Relaxed structures: Pnma Nb2C(100) on R-3 BaSnF6(11-20)

6 cells of Nb2C(100) on 3 of BaSnF6(11-20), with [010] along [1-102]; the film is strained by +4.8% and −3.8% in the plane and −0.2% along its normal. The learned potential PET-MAD placed the film on the substrate, for up to three pairs of terminations. DFT then relaxed up to 6 Å on each side of the interface, with the rest of the substrate held and the rest of the film rigid, and the same atoms of each slab alone.

The interface (15 Ba, 36 C, 90 F, 72 Nb and 15 Sn atoms), relaxed in r2SCAN+rVV10:
228
Lattice="-1.2212 6.3382 0 -14.6391 0 0 0 0 48" pbc="T T F"
F -13.788 2.129 6.703
F -8.909 2.129 6.703
F -4.029 2.129 6.703
F -11.329 3.863 7.012
F -6.449 3.863 7.012
F -1.569 3.863 7.012
F -13.597 4.99 7.69
F -8.717 4.99 7.69
F -3.837 4.99 7.69
Sn -12.837 3.184 8.054
Sn -7.957 3.184 8.054
Sn -3.077 3.184 8.054
Ba -15.843 6.325 8.276
Ba -10.963 6.325 8.276
Ba -6.084 6.325 8.276
F -12.022 1.412 8.492
F -7.142 1.412 8.492
F -2.262 1.412 8.492
F -14.328 2.666 9.263
F -9.449 2.666 9.263
F -4.569 2.666 9.263
F -11.912 4.037 9.614
F -7.033 4.037 9.614
F -2.153 4.037 9.614
F -14.358 5.479 10.374
F -9.478 5.479 10.374
F -4.598 5.479 10.374
F -10.629 0.502 10.795
F -5.749 0.502 10.795
F -0.87 0.502 10.795
F -12.875 1.794 11.445
F -7.996 1.794 11.445
F -3.116 1.794 11.445
Ba -10.38 3.169 11.81
Ba -5.5 3.169 11.81
Ba -0.621 3.169 11.81
Sn -13.419 6.334 11.891
Sn -8.54 6.334 11.891
Sn -3.66 6.334 11.891
F -12.742 4.525 12.29
F -7.862 4.525 12.29
F -2.982 4.525 12.29
F -14.995 5.825 12.962
F -10.115 5.825 12.962
F -5.235 5.825 12.962
F -11.248 0.873 13.377
F -6.368 0.873 13.377
F -1.488 0.873 13.377
F -13.761 2.297 14.034
F -8.882 2.297 14.034
F -4.002 2.297 14.034
F -11.236 3.682 14.449
F -6.356 3.682 14.449
F -1.476 3.682 14.449
F -13.489 4.983 15.12
F -8.609 4.983 15.12
F -3.729 4.983 15.12
Ba -9.759 0 15.535
Ba -4.88 0 15.535
Ba 0 0 15.535
Sn -12.81 3.169 15.535
Sn -7.93 3.169 15.535
Sn -3.05 3.169 15.535
F -12.131 1.356 15.95
F -7.251 1.356 15.95
F -2.372 1.356 15.95
F -14.384 2.656 16.622
F -9.504 2.656 16.622
F -4.625 2.656 16.622
F -11.858 4.042 17.037
F -6.979 4.042 17.037
F -2.099 4.042 17.037
F -14.372 5.466 17.694
F -9.492 5.466 17.694
F -4.612 5.466 17.694
F -10.625 0.513 18.109
F -5.745 0.513 18.109
F -0.866 0.513 18.109
F -12.878 1.814 18.78
F -7.998 1.814 18.78
F -3.119 1.814 18.78
Sn -12.208 0.006 19.162
Sn -7.314 0.004 19.171
Sn -2.435 0.001 19.165
Ba -10.37 3.178 19.238
Ba -15.235 3.171 19.337
Ba -5.484 3.159 19.316
F -2.955 4.55 19.609
F -7.843 4.558 19.639
F -12.718 4.573 19.658
F -15.036 5.845 20.204
F -10.12 5.792 20.228
F -5.271 5.818 20.184
F -11.322 0.971 20.641
F -6.448 0.851 20.741
F -1.551 0.893 20.707
F -8.995 2.421 21.412
F -3.977 2.236 21.512
F -13.702 2.344 21.687
F -6.493 3.676 22.02
F -1.415 3.666 22.105
F -3.712 4.957 22.232
F -11.304 3.732 22.341
F -13.484 5.266 22.369
Ba -9.891 0.074 22.577
Ba -14.581 0.072 22.713
Ba -5.924 6.256 22.693
F -8.684 5.17 22.77
Sn -3.144 3.231 23.148
Sn -8.157 3.238 23.169
Sn -13.07 3.398 23.378
F -12.195 1.218 24.035
F -2.333 0.321 24.16
F -6.668 4.601 24.596
F -6.133 0.831 24.746
F -1.513 5.085 24.93
F -0.857 2.19 25.011
F -10.826 3.193 25.067
F -11.409 6.122 25.064
F -4.986 2.937 25.652
Nb -1.602 0.331 26.156
Nb -11.509 1.337 26.19
Nb -6.82 2.349 26.277
Nb -1.938 3.504 26.321
Nb -11.978 4.488 26.333
Nb -7.418 5.623 26.26
C -8.264 3.732 26.949
C -7.728 0.592 27.005
C -2.941 1.665 27.004
C -12.94 2.662 26.991
C -3.544 4.867 26.991
C -13.546 5.846 26.979
Nb -4.415 3.034 27.808
Nb -5.073 6.175 27.844
Nb -13.783 0.853 27.859
Nb -9.158 1.95 27.904
Nb -14.376 4.039 27.892
Nb -9.71 5.097 27.926
Nb -6.463 0.915 28.913
Nb -1.778 1.946 28.916
Nb -11.748 2.986 28.922
Nb -7.075 4.069 28.902
Nb -2.394 5.122 28.915
Nb -12.361 6.172 28.919
C -0.278 0.606 29.774
C -10.243 1.657 29.795
C -5.56 2.737 29.75
C -0.888 3.779 29.788
C -10.861 4.83 29.792
C -6.184 5.896 29.766
Nb -8.744 0.325 30.644
Nb -4.068 1.383 30.615
Nb -14.029 2.424 30.633
Nb -9.353 3.486 30.642
Nb -4.681 4.556 30.616
Nb -14.641 5.606 30.633
Nb -1.409 0.363 31.625
Nb -11.372 1.419 31.625
Nb -6.696 2.475 31.625
Nb -2.02 3.532 31.625
Nb -11.983 4.588 31.625
Nb -7.306 5.644 31.625
C -9.868 0.082 32.491
C -5.191 1.138 32.491
C -0.515 2.194 32.491
C -10.478 3.251 32.491
C -5.802 4.307 32.491
C -1.126 5.363 32.491
Nb -13.653 0.855 33.367
Nb -8.977 1.911 33.367
Nb -4.301 2.967 33.367
Nb -14.264 4.024 33.367
Nb -9.588 5.08 33.367
Nb -4.911 6.136 33.367
Nb -6.332 0.858 34.367
Nb -1.656 1.914 34.367
Nb -11.619 2.971 34.367
Nb -6.942 4.027 34.367
Nb -2.266 5.083 34.367
Nb -12.229 6.14 34.367
C -2.545 0.082 35.243
C -12.508 1.138 35.243
C -7.831 2.195 35.243
C -3.155 3.251 35.243
C -13.118 4.307 35.243
C -8.442 5.364 35.243
Nb -8.723 0.357 36.109
Nb -4.047 1.413 36.109
Nb -14.01 2.47 36.109
Nb -9.334 3.526 36.109
Nb -4.658 4.582 36.109
Nb -14.621 5.639 36.109
Nb -1.395 0.3 37.112
Nb -11.358 1.356 37.112
Nb -6.682 2.413 37.112
Nb -2.006 3.469 37.112
Nb -11.969 4.525 37.112
Nb -7.292 5.582 37.112
C -7.571 0.594 37.936
C -2.894 1.65 37.936
C -12.857 2.707 37.936
C -8.181 3.763 37.936
C -3.505 4.819 37.936
C -13.468 5.876 37.936
Nb -13.761 0.878 38.78
Nb -9.085 1.935 38.78
Nb -4.409 2.991 38.78
Nb -14.372 4.047 38.78
Nb -9.696 5.104 38.78
Nb -5.019 6.16 38.78
Nb -6.485 0.855 39.848
Nb -1.809 1.912 39.848
Nb -11.772 2.968 39.848
Nb -7.096 4.024 39.848
Nb -2.42 5.081 39.848
Nb -12.383 6.137 39.848
C -0.282 0.574 40.752
C -10.245 1.631 40.752
C -5.569 2.687 40.752
C -0.892 3.743 40.752
C -10.855 4.8 40.752
C -6.179 5.856 40.752
Nb -8.757 0.285 41.32
Nb -4.081 1.341 41.32
Nb -14.043 2.398 41.32
Nb -9.367 3.454 41.32
Nb -4.691 4.51 41.32
Nb -14.654 5.567 41.32

The strained slab of Pnma Nb2C(100) alone (36 C and 72 Nb atoms), relaxed in r2SCAN+rVV10:
108
Lattice="-1.2212 6.3382 0 -14.6391 0 0 0 0 28" pbc="T T F"
Nb -1.404 0.289 6.513
Nb -11.368 1.346 6.512
Nb -6.69 2.398 6.513
Nb -2.016 3.458 6.511
Nb -11.978 4.515 6.513
Nb -7.302 5.567 6.512
C -7.593 0.585 7.087
C -2.918 1.645 7.087
C -12.881 2.702 7.087
C -8.204 3.754 7.087
C -3.529 4.814 7.087
C -13.491 5.871 7.087
Nb -13.784 0.896 8
Nb -9.108 1.949 7.999
Nb -4.432 3.009 8
Nb -14.396 4.065 7.999
Nb -9.718 5.118 8
Nb -5.043 6.178 7.999
Nb -6.455 0.924 9.068
Nb -1.779 1.981 9.068
Nb -11.742 3.037 9.068
Nb -7.065 4.093 9.068
Nb -2.389 5.15 9.068
Nb -12.352 6.206 9.068
C -0.269 0.636 9.91
C -10.232 1.692 9.91
C -5.555 2.748 9.91
C -0.879 3.805 9.91
C -10.842 4.861 9.91
C -6.166 5.917 9.91
Nb -8.74 0.342 10.771
Nb -4.064 1.399 10.771
Nb -14.027 2.455 10.771
Nb -9.351 3.511 10.771
Nb -4.675 4.568 10.771
Nb -14.637 5.624 10.771
Nb -1.407 0.387 11.758
Nb -11.37 1.443 11.758
Nb -6.693 2.5 11.758
Nb -2.017 3.556 11.758
Nb -11.98 4.612 11.758
Nb -7.304 5.669 11.758
C -9.865 0.106 12.624
C -5.189 1.162 12.624
C -0.513 2.219 12.624
C -10.476 3.275 12.624
C -5.8 4.332 12.624
C -1.124 5.388 12.624
Nb -13.651 0.879 13.5
Nb -8.975 1.936 13.5
Nb -4.298 2.992 13.5
Nb -14.261 4.048 13.5
Nb -9.585 5.105 13.5
Nb -4.909 6.161 13.5
Nb -6.33 0.882 14.5
Nb -1.653 1.939 14.5
Nb -11.616 2.995 14.5
Nb -6.94 4.052 14.5
Nb -2.264 5.108 14.5
Nb -12.227 6.164 14.5
C -2.542 0.106 15.376
C -12.505 1.163 15.376
C -7.829 2.219 15.376
C -3.153 3.275 15.376
C -13.116 4.332 15.376
C -8.44 5.388 15.376
Nb -8.721 0.382 16.242
Nb -4.045 1.438 16.242
Nb -14.008 2.494 16.242
Nb -9.332 3.551 16.242
Nb -4.655 4.607 16.242
Nb -14.618 5.663 16.242
Nb -1.393 0.324 17.245
Nb -11.356 1.381 17.245
Nb -6.679 2.437 17.245
Nb -2.003 3.493 17.245
Nb -11.966 4.55 17.245
Nb -7.29 5.606 17.245
C -7.568 0.619 18.069
C -2.892 1.675 18.069
C -12.855 2.731 18.069
C -8.179 3.788 18.069
C -3.503 4.844 18.069
C -13.466 5.9 18.069
Nb -13.759 0.903 18.913
Nb -9.083 1.959 18.913
Nb -4.406 3.016 18.913
Nb -14.369 4.072 18.913
Nb -9.693 5.128 18.913
Nb -5.017 6.185 18.913
Nb -6.483 0.88 19.981
Nb -1.807 1.936 19.981
Nb -11.77 2.993 19.981
Nb -7.094 4.049 19.981
Nb -2.417 5.105 19.981
Nb -12.38 6.162 19.981
C -0.279 0.599 20.885
C -10.242 1.655 20.885
C -5.566 2.711 20.885
C -0.89 3.768 20.885
C -10.853 4.824 20.885
C -6.177 5.881 20.885
Nb -8.754 0.31 21.453
Nb -4.078 1.366 21.453
Nb -14.041 2.422 21.453
Nb -9.365 3.479 21.453
Nb -4.689 4.535 21.453
Nb -14.652 5.591 21.453

The interface (15 Ba, 36 C, 90 F, 72 Nb and 15 Sn atoms), relaxed in r2SCAN+rVV10:
228
Lattice="-1.2212 6.3382 0 -14.6391 0 0 0 0 48" pbc="T T F"
F -13.788 2.129 6.703
F -8.909 2.129 6.703
F -4.029 2.129 6.703
F -11.329 3.863 7.012
F -6.449 3.863 7.012
F -1.569 3.863 7.012
F -13.597 4.99 7.69
F -8.717 4.99 7.69
F -3.837 4.99 7.69
Sn -12.837 3.184 8.054
Sn -7.957 3.184 8.054
Sn -3.077 3.184 8.054
Ba -15.843 6.325 8.276
Ba -10.963 6.325 8.276
Ba -6.084 6.325 8.276
F -12.022 1.412 8.492
F -7.142 1.412 8.492
F -2.262 1.412 8.492
F -14.328 2.666 9.263
F -9.449 2.666 9.263
F -4.569 2.666 9.263
F -11.912 4.037 9.614
F -7.033 4.037 9.614
F -2.153 4.037 9.614
F -14.358 5.479 10.373
F -9.478 5.479 10.373
F -4.598 5.479 10.373
F -10.629 0.502 10.795
F -5.749 0.502 10.795
F -0.87 0.502 10.795
F -12.875 1.794 11.445
F -7.996 1.794 11.445
F -3.116 1.794 11.445
Ba -10.38 3.169 11.81
Ba -5.5 3.169 11.81
Ba -0.621 3.169 11.81
Sn -13.419 6.334 11.891
Sn -8.54 6.334 11.891
Sn -3.66 6.334 11.891
F -12.742 4.525 12.29
F -7.862 4.525 12.29
F -2.982 4.525 12.29
F -14.995 5.825 12.962
F -10.115 5.825 12.962
F -5.235 5.825 12.962
F -11.248 0.873 13.377
F -6.368 0.873 13.377
F -1.488 0.873 13.377
F -13.761 2.297 14.033
F -8.882 2.297 14.033
F -4.002 2.297 14.033
F -11.236 3.682 14.448
F -6.356 3.682 14.448
F -1.476 3.682 14.448
F -13.489 4.983 15.12
F -8.609 4.983 15.12
F -3.729 4.983 15.12
Ba -9.759 0 15.535
Ba -4.88 0 15.535
Ba 0 0 15.535
Sn -12.81 3.169 15.535
Sn -7.93 3.169 15.535
Sn -3.05 3.169 15.535
F -12.131 1.356 15.95
F -7.251 1.356 15.95
F -2.372 1.356 15.95
F -14.384 2.656 16.622
F -9.504 2.656 16.622
F -4.625 2.656 16.622
F -11.858 4.042 17.037
F -6.979 4.042 17.037
F -2.099 4.042 17.037
F -14.372 5.466 17.693
F -9.492 5.466 17.693
F -4.612 5.466 17.693
F -10.625 0.513 18.108
F -5.745 0.513 18.108
F -0.866 0.513 18.108
F -12.878 1.814 18.78
F -7.998 1.814 18.78
F -3.119 1.814 18.78
Sn -12.196 0.002 19.167
Sn -7.329 0.007 19.164
Sn -2.434 0.004 19.172
Ba -5.49 3.179 19.242
Ba -15.243 3.161 19.324
Ba -10.356 3.172 19.34
F -12.716 4.551 19.614
F -2.962 4.559 19.64
F -7.838 4.574 19.659
F -15.029 5.82 20.191
F -10.157 5.847 20.204
F -5.24 5.795 20.23
F -6.439 0.974 20.639
F -11.31 0.897 20.706
F -1.569 0.856 20.74
F -4.118 2.432 21.422
F -13.743 2.242 21.507
F -8.828 2.354 21.674
F -1.621 3.684 22.042
F -11.182 3.678 22.113
F -13.48 4.968 22.244
F -6.432 3.747 22.354
F -8.607 5.289 22.368
Ba -5.012 0.086 22.585
Ba -9.709 0.084 22.717
Ba -15.698 6.268 22.707
F -3.807 5.191 22.766
Sn -12.912 3.235 23.153
Sn -3.293 3.259 23.185
Sn -8.21 3.414 23.373
F -7.33 1.241 24.034
F -12.106 0.348 24.156
F -1.807 4.618 24.616
F -1.287 0.835 24.776
F -11.301 5.084 24.927
F -10.607 2.197 25.006
F -5.969 3.225 25.087
F -6.557 6.15 25.075
F -14.76 2.949 25.644
Nb -11.383 0.328 26.15
Nb -6.685 1.367 26.192
Nb -1.938 2.366 26.308
Nb -11.682 3.485 26.329
Nb -7.125 4.522 26.344
Nb -2.552 5.627 26.29
C -2.858 0.617 27.03
C -12.694 1.682 27.021
C -8.091 2.706 26.988
C -3.397 3.746 26.978
C -13.276 4.875 27.021
C -8.683 5.893 26.993
Nb -14.161 3.07 27.802
Nb -8.907 0.921 27.892
Nb -9.504 4.112 27.919
Nb -4.835 5.152 27.942
Nb -14.801 6.221 27.874
Nb -4.261 1.995 27.95
Nb -1.604 0.895 28.926
Nb -11.56 1.929 28.929
Nb -6.892 2.975 28.918
Nb -2.21 4.051 28.916
Nb -12.168 5.107 28.922
Nb -7.495 6.159 28.918
C -12.494 0.099 29.746
C -13.086 3.277 29.744
C -7.817 1.149 29.752
C -3.136 2.217 29.767
C -8.409 4.323 29.777
C -3.734 5.383 29.77
Nb -4.018 0.383 30.645
Nb -13.991 1.454 30.609
Nb -9.303 2.495 30.631
Nb -4.629 3.561 30.645
Nb -14.599 4.607 30.609
Nb -9.909 5.669 30.639
Nb -11.345 0.386 31.632
Nb -6.669 1.442 31.632
Nb -1.993 2.498 31.632
Nb -11.956 3.555 31.632
Nb -7.28 4.611 31.632
Nb -2.604 5.668 31.632
C -5.168 0.107 32.507
C -0.492 1.164 32.507
C -10.455 2.22 32.507
C -5.779 3.276 32.507
C -1.102 4.333 32.507
C -11.065 5.389 32.507
Nb -8.95 0.886 33.371
Nb -4.274 1.943 33.371
Nb -14.237 2.999 33.371
Nb -9.561 4.056 33.371
Nb -4.884 5.112 33.371
Nb -14.847 6.168 33.371
Nb -1.641 0.952 34.352
Nb -11.604 2.008 34.352
Nb -6.928 3.065 34.352
Nb -2.252 4.121 34.352
Nb -12.214 5.177 34.352
Nb -7.538 6.234 34.352
C -10.1 0.671 35.218
C -5.423 1.727 35.218
C -0.747 2.784 35.218
C -10.71 3.84 35.218
C -6.034 4.896 35.218
C -1.358 5.953 35.218
Nb -3.922 0.388 36.093
Nb -13.885 1.444 36.093
Nb -9.209 2.501 36.093
Nb -4.533 3.557 36.093
Nb -14.496 4.613 36.093
Nb -9.819 5.67 36.093
Nb -11.235 0.386 37.101
Nb -6.558 1.443 37.101
Nb -1.882 2.499 37.101
Nb -11.845 3.555 37.101
Nb -7.169 4.612 37.101
Nb -2.493 5.668 37.101
C -2.772 0.672 37.958
C -12.735 1.729 37.958
C -8.059 2.785 37.958
C -3.383 3.841 37.958
C -13.346 4.898 37.958
C -8.67 5.954 37.958
Nb -8.997 0.948 38.774
Nb -4.321 2.004 38.774
Nb -14.284 3.06 38.774
Nb -9.607 4.117 38.774
Nb -4.931 5.173 38.774
Nb -14.894 6.229 38.774
Nb -1.684 0.879 39.83
Nb -11.647 1.935 39.83
Nb -6.97 2.992 39.83
Nb -2.294 4.048 39.83
Nb -12.257 5.104 39.83
Nb -7.581 6.161 39.83
C -12.522 0.145 40.741
C -7.846 1.202 40.741
C -3.17 2.258 40.741
C -13.133 3.314 40.741
C -8.457 4.371 40.741
C -3.78 5.427 40.741
Nb -4.057 0.453 41.311
Nb -14.02 1.509 41.311
Nb -9.344 2.565 41.311
Nb -4.668 3.622 41.311
Nb -14.631 4.678 41.311
Nb -9.955 5.734 41.311

The strained slab of Pnma Nb2C(100) alone (36 C and 72 Nb atoms), relaxed in r2SCAN+rVV10:
108
Lattice="-1.2212 6.3382 0 -14.6391 0 0 0 0 28" pbc="T T F"
Nb -11.145 0.3 6.532
Nb -6.468 1.355 6.532
Nb -1.791 2.408 6.532
Nb -11.755 3.47 6.531
Nb -7.079 4.524 6.532
Nb -2.401 5.577 6.532
C -2.691 0.608 7.092
C -12.655 1.67 7.092
C -7.978 2.724 7.092
C -3.301 3.778 7.092
C -13.265 4.839 7.092
C -8.589 5.893 7.092
Nb -8.851 0.956 8.017
Nb -4.175 2.011 8.017
Nb -14.139 3.071 8.017
Nb -9.462 4.125 8.017
Nb -4.785 5.18 8.017
Nb -14.749 6.241 8.017
Nb -1.566 0.883 9.069
Nb -11.53 1.942 9.069
Nb -6.853 2.997 9.069
Nb -2.177 4.053 9.069
Nb -12.14 5.112 9.069
Nb -7.464 6.166 9.069
C -12.464 0.108 9.899
C -7.788 1.163 9.899
C -3.112 2.218 9.899
C -13.075 3.277 9.899
C -8.399 4.332 9.899
C -3.722 5.387 9.899
Nb -4.004 0.398 10.765
Nb -13.967 1.456 10.765
Nb -9.291 2.511 10.765
Nb -4.614 3.567 10.765
Nb -14.578 4.625 10.765
Nb -9.901 5.68 10.765
Nb -11.322 0.397 11.772
Nb -6.646 1.453 11.772
Nb -1.97 2.51 11.772
Nb -11.933 3.566 11.772
Nb -7.257 4.622 11.772
Nb -2.581 5.679 11.772
C -5.145 0.119 12.647
C -0.469 1.175 12.647
C -10.432 2.231 12.647
C -5.755 3.288 12.647
C -1.079 4.344 12.647
C -11.042 5.4 12.647
Nb -8.927 0.897 13.511
Nb -4.251 1.954 13.511
Nb -14.214 3.01 13.511
Nb -9.538 4.067 13.511
Nb -4.861 5.123 13.511
Nb -14.824 6.179 13.511
Nb -1.618 0.963 14.491
Nb -11.581 2.019 14.491
Nb -6.905 3.076 14.491
Nb -2.228 4.132 14.491
Nb -12.191 5.189 14.491
Nb -7.515 6.245 14.491
C -10.077 0.682 15.358
C -5.4 1.738 15.358
C -0.724 2.795 15.358
C -10.687 3.851 15.358
C -6.011 4.908 15.358
C -1.335 5.964 15.358
Nb -3.899 0.399 16.233
Nb -13.862 1.455 16.233
Nb -9.186 2.512 16.233
Nb -4.51 3.568 16.233
Nb -14.473 4.624 16.233
Nb -9.796 5.681 16.233
Nb -11.212 0.397 17.241
Nb -6.535 1.454 17.241
Nb -1.859 2.51 17.241
Nb -11.822 3.566 17.241
Nb -7.146 4.623 17.241
Nb -2.47 5.679 17.241
C -2.749 0.683 18.097
C -12.712 1.74 18.097
C -8.036 2.796 18.097
C -3.36 3.853 18.097
C -13.323 4.909 18.097
C -8.647 5.965 18.097
Nb -8.974 0.959 18.913
Nb -4.298 2.015 18.913
Nb -14.261 3.071 18.913
Nb -9.585 4.128 18.913
Nb -4.908 5.184 18.913
Nb -14.871 6.24 18.913
Nb -1.661 0.89 19.969
Nb -11.624 1.947 19.969
Nb -6.947 3.003 19.969
Nb -2.271 4.059 19.969
Nb -12.234 5.116 19.969
Nb -7.558 6.172 19.969
C -12.499 0.157 20.88
C -7.823 1.213 20.88
C -3.147 2.269 20.88
C -13.11 3.326 20.88
C -8.434 4.382 20.88
C -3.757 5.438 20.88
Nb -4.034 0.464 21.451
Nb -13.997 1.52 21.451
Nb -9.321 2.576 21.451
Nb -4.645 3.633 21.451
Nb -14.608 4.689 21.451
Nb -9.932 5.745 21.451
